Relaxed surfaces of MnGeO3 (R-3)

Miller indices refer to the conventional cell with roughly a = 5.0 Å, c = 14.3 Å. A slab's termination, or an adsorbate's site, needn't be the most stable one. Unless it was free, the lattice is the bulk crystal's, which may come from another functional.

A (0001) slab with OH added as an adsorbate (4 Ge, 1 H, 4 Mn and 13 O atoms, net moment 1 μB), relaxed in r2SCAN+U with the first 6 atoms held:
22
Lattice="5.0206 0 0 -2.5103 4.348 0 0 0 23.0009" pbc="T T F"
Mn 2.51 4.347 6.298
O 1.912 0.019 6.774
O 4.046 1.646 6.772
O 1.573 2.68 6.774
Ge 0 2.898 7.745
Ge 2.51 1.449 7.888
O 0.901 1.646 8.895
O -1.539 2.744 8.895
O 0.637 4.308 8.892
Mn 0 0 9.81
Mn -0.002 2.883 10.692
O 1.519 0.161 11.571
O 4.108 1.207 11.569
O 1.89 2.915 11.602
Ge 2.513 1.423 12.571
Ge 2.509 4.329 12.733
O 3.388 0.134 13.669
O 0.922 1.3 13.683
O 3.268 2.86 13.652
Mn 0.019 2.878 14.441
O 0.875 2.896 16.009
H 1.508 2.184 16.15

A (0001) slab with O added as an adsorbate (4 Ge, 4 Mn and 13 O atoms), relaxed in r2SCAN+U with the first 6 atoms held:
21
Lattice="5.0206 0 0 -2.5103 4.348 0 0 0 23.0009" pbc="T T F"
Mn 2.51 4.347 6.298
O 1.912 0.019 6.774
O 4.046 1.646 6.772
O 1.573 2.68 6.774
Ge 0 2.898 7.745
Ge 2.51 1.449 7.888
O 0.899 1.645 8.897
O -1.536 2.742 8.898
O 0.638 4.309 8.89
Mn 2.505 4.345 9.805
Mn 0.002 2.872 10.694
O 1.572 0.177 11.559
O 4.117 1.209 11.616
O 1.908 2.958 11.562
Ge 2.5 1.501 12.573
Ge -2.411 4.335 12.726
O 3.433 0.111 13.658
O 0.974 1.285 13.68
O 3.193 2.855 13.669
Mn -0.057 2.733 14.66
O 3.412 0.1 15.132

A (0001) slab with O added as an adsorbate (4 Ge, 4 Mn and 13 O atoms, net moment 2 μB), relaxed in r2SCAN+U with the first 6 atoms held:
21
Lattice="5.0206 0 0 -2.5103 4.348 0 0 0 23.0009" pbc="T T F"
Mn 2.51 4.347 6.298
O 1.912 0.019 6.774
O 4.046 1.646 6.772
O 1.573 2.68 6.774
Ge 0 2.898 7.745
Ge 2.51 1.449 7.888
O 0.901 1.645 8.895
O -1.538 2.745 8.895
O 0.636 4.308 8.893
Mn -2.51 4.347 9.808
Mn 0.002 2.888 10.693
O 1.519 0.164 11.581
O 4.105 1.211 11.563
O 1.906 2.916 11.587
Ge 2.515 1.425 12.57
Ge 2.501 4.332 12.728
O 3.39 0.111 13.653
O 0.896 1.363 13.654
O 3.256 2.863 13.655
Mn -0.017 2.861 14.45
O 0.211 3.237 15.979

A (0001) slab with O2H added as an adsorbate (4 Ge, 1 H, 4 Mn and 14 O atoms, net moment 1 μB), relaxed in r2SCAN+U with the first 6 atoms held:
23
Lattice="5.0206 0 0 -2.5103 4.348 0 0 0 23.0009" pbc="T T F"
Mn 2.51 4.347 6.298
O 1.912 0.019 6.774
O 4.046 1.646 6.772
O 1.573 2.68 6.774
Ge 0 2.898 7.745
Ge 2.51 1.449 7.888
O 0.899 1.64 8.893
O -1.539 2.747 8.896
O 0.64 4.309 8.894
Mn -2.51 4.347 9.825
Mn 0.006 2.892 10.678
O 1.537 0.152 11.609
O 4.146 1.231 11.592
O 1.884 2.908 11.589
Ge 2.534 1.428 12.586
Ge 2.516 4.313 12.749
O 3.436 0.156 13.679
O 3.147 2.84 13.688
O 0.983 1.227 13.784
Mn -0.014 2.894 14.417
H 1.569 0.855 15.228
O 1.882 0.685 16.194
O -0.259 3.759 16.259

A (0001) slab with O2H added as an adsorbate (4 Ge, 1 H, 4 Mn and 14 O atoms, net moment 1 μB), relaxed in r2SCAN+U with the first 6 atoms held:
23
Lattice="5.0206 0 0 -2.5103 4.348 0 0 0 23.0009" pbc="T T F"
Mn 2.51 4.347 6.298
O 1.912 0.019 6.774
O 4.046 1.646 6.772
O 1.573 2.68 6.774
Ge 0 2.898 7.745
Ge 2.51 1.449 7.888
O 0.901 1.644 8.896
O -1.538 2.745 8.894
O 0.637 4.307 8.892
Mn 2.51 4.346 9.809
Mn 0.006 2.887 10.694
O 1.531 0.157 11.596
O 4.107 1.217 11.561
O 1.906 2.921 11.591
Ge 2.519 1.428 12.581
Ge 2.502 4.34 12.725
O 3.42 0.139 13.683
O 0.898 1.359 13.658
O 3.214 2.861 13.678
Mn -0.052 2.838 14.468
O -0.509 3.649 16.073
H 1.374 3.923 16.264
O 0.802 3.138 16.351

A (0001) slab (4 Ge, 4 Mn and 12 O atoms), relaxed in r2SCAN+U with the first 6 atoms held:
20
Lattice="5.0206 0 0 -2.5103 4.348 0 0 0 23.0009" pbc="T T F"
Mn 2.51 4.347 6.298
O 1.912 0.019 6.774
O 4.046 1.646 6.772
O 1.573 2.68 6.774
Ge 0 2.898 7.745
Ge 2.51 1.449 7.888
O 0.898 1.64 8.894
O -1.541 2.749 8.895
O 0.641 4.309 8.893
Mn 0 0 9.836
Mn -0.001 2.896 10.667
O 1.54 0.147 11.606
O 4.122 1.256 11.607
O 1.867 2.935 11.609
Ge 2.509 1.447 12.614
Ge 2.509 4.345 12.757
O 3.447 0.215 13.727
O 0.973 1.248 13.729
O 3.108 2.876 13.727
Mn 0 2.896 14.206
